Relaxed surfaces of Th2Hg3Sn3 (Pmmm)

Miller indices refer to the conventional cell with roughly a = 4.6 Å, b = 4.8 Å, c = 9.4 Å. A slab's termination, or an adsorbate's site, needn't be the most stable one. Unless it was free, the lattice is the bulk crystal's, which may come from another functional.

A (112) slab (12 Hg, 12 Sn and 8 Th atoms), relaxed in r2SCAN:
32
Lattice="6.662 0 0 -0.2661 11.5224 0 0 0 23.8708" pbc="T T F"
Hg 1.798 0.946 7.632
Sn 5.086 0.936 7.692
Sn 1.624 6.681 7.716
Hg -0.14 9.809 7.692
Sn 3.301 3.89 7.753
Hg 4.735 6.708 7.891
Th -0.038 3.836 8.121
Th 3.143 9.611 8.07
Th -0.057 7.723 10.44
Hg 5.006 10.586 10.442
Hg 1.923 4.973 10.49
Sn 0.15 1.84 10.579
Th 3.494 1.914 10.614
Sn 1.605 10.55 10.645
Sn 5.066 4.824 10.709
Hg 3.279 7.717 10.7
Sn 1.859 2.881 13.226
Hg 0.185 5.713 13.171
Sn 5.06 8.607 13.162
Sn 3.58 0.068 13.292
Th -0.03 11.517 13.257
Hg 5.121 2.845 13.429
Th 3.521 5.708 13.431
Hg 1.541 8.457 13.381
Th 3.502 9.595 15.749
Th 0.321 3.82 15.801
Hg 5.391 6.722 15.98
Sn 0.163 9.541 16.118
Hg 1.933 0.963 16.239
Sn 5.307 0.973 16.178
Hg 3.604 3.621 16.178
Sn 1.841 6.749 16.154

A (010) slab (9 Hg, 9 Sn and 6 Th atoms), relaxed in r2SCAN with the first 8 atoms held:
24
Lattice="4.6157 0 0 0 9.405 0 0 0 27.6298" pbc="T T F"
Th 0 0 12.614
Sn 2.308 2.335 12.614
Th 0 4.703 12.614
Sn 2.308 7.07 12.614
Hg 2.308 0 15.016
Hg 0 2.264 15.016
Sn 2.308 4.703 15.016
Hg 0 7.141 15.016
Sn 2.308 2.348 7.598
Sn 2.308 7.058 7.598
Th 0 0 7.874
Th 0 4.703 8.036
Hg 2.308 0 10.16
Hg 0 2.239 10.191
Hg 0 7.166 10.191
Sn 2.308 4.703 10.252
Th 0 4.703 17.309
Sn 2.308 2.364 17.378
Sn 2.308 7.041 17.378
Th 0 0 17.518
Sn 2.308 4.703 19.711
Hg 2.308 0 19.923
Hg 0 2.384 19.852
Hg 0 7.021 19.852

A (001) slab (6 Hg, 6 Sn and 4 Th atoms), relaxed in r2SCAN with the first 8 atoms held:
16
Lattice="4.6157 0 0 0 4.8039 0 0 0 32.0631" pbc="T T F"
Hg 0 2.402 12.41
Sn 2.308 0 12.481
Th 0 0 14.848
Sn 2.308 2.402 14.848
Sn 2.308 0 17.215
Hg 0 2.402 17.286
Th 0 0 19.551
Hg 2.308 2.402 19.551
Sn 2.308 0 7.847
Hg 0 2.402 7.896
Hg 2.308 2.402 10.069
Th 0 0 10.189
Sn 2.308 0 21.857
Hg 0 2.402 21.856
Th 0 0 24.072
Sn 2.308 2.402 24.427

A (111) slab (24 Hg, 24 Sn and 16 Th atoms), relaxed in r2SCAN:
64
Lattice="6.662 0 0 -0.2661 19.9532 0 0 0 28.1706" pbc="T T F"
Sn 3.325 4.248 7.756
Th -0.039 4.24 8.125
Hg 1.835 1.544 8.47
Sn 4.985 1.568 8.559
Hg 4.872 11.463 8.631
Sn 1.707 11.48 8.76
Hg 3.295 8.896 9.162
Hg -0.162 19.044 9.178
Th -0.074 8.882 9.501
Hg 1.85 6.267 9.72
Th 3.134 18.869 9.652
Sn 4.942 6.129 10.009
Sn 1.61 16.017 10.09
Hg 4.765 16.087 10.18
Sn 3.31 13.374 10.592
Th -0.004 13.314 11.046
Sn 0.082 3.297 11.074
Th 3.429 3.384 11.101
Hg 5.162 0.543 11.721
Hg 1.764 10.442 11.688
Sn 5.028 10.491 11.75
Sn 1.801 0.581 11.8
Th -0.121 17.766 12.344
Hg 0.176 7.674 12.426
Th 3.458 7.713 12.474
Hg 3.226 17.733 12.673
Hg 1.793 15.057 13.241
Sn 1.786 5.036 13.341
Sn 5.049 15.018 13.333
Hg 5.109 5.086 13.458
Sn 0.187 12.165 14.026
Th 3.515 12.205 14.036
Th 0.215 2.196 14.135
Sn 3.543 2.237 14.145
Hg 5.283 9.316 14.713
Sn 1.944 9.365 14.83
Sn 5.077 19.336 14.838
Hg 1.671 19.297 14.929
Hg 0.238 16.621 15.497
Th 0.273 6.689 15.697
Hg 3.554 6.727 15.745
Th 3.585 16.589 15.827
Sn 5.364 3.911 16.421
Sn 1.929 13.82 16.371
Hg 1.966 3.959 16.482
Hg 5.23 13.859 16.45
Th 3.734 1.087 17.125
Th 0.302 11.018 17.07
Sn 3.648 11.104 17.097
Sn 0.421 1.027 17.579
Hg 5.361 18.268 17.99
Sn 1.855 18.337 18.08
Sn 5.45 8.272 18.162
Hg 1.881 8.135 18.451
Th 0.331 15.485 18.518
Th 3.804 5.519 18.669
Hg 0.435 5.506 19.009
Hg 3.626 15.31 18.993
Sn 2.023 2.921 19.411
Hg 5.52 2.938 19.539
Sn 5.407 12.834 19.611
Hg 1.895 12.858 19.701
Th 3.769 10.162 20.046
Sn 0.405 10.153 20.414
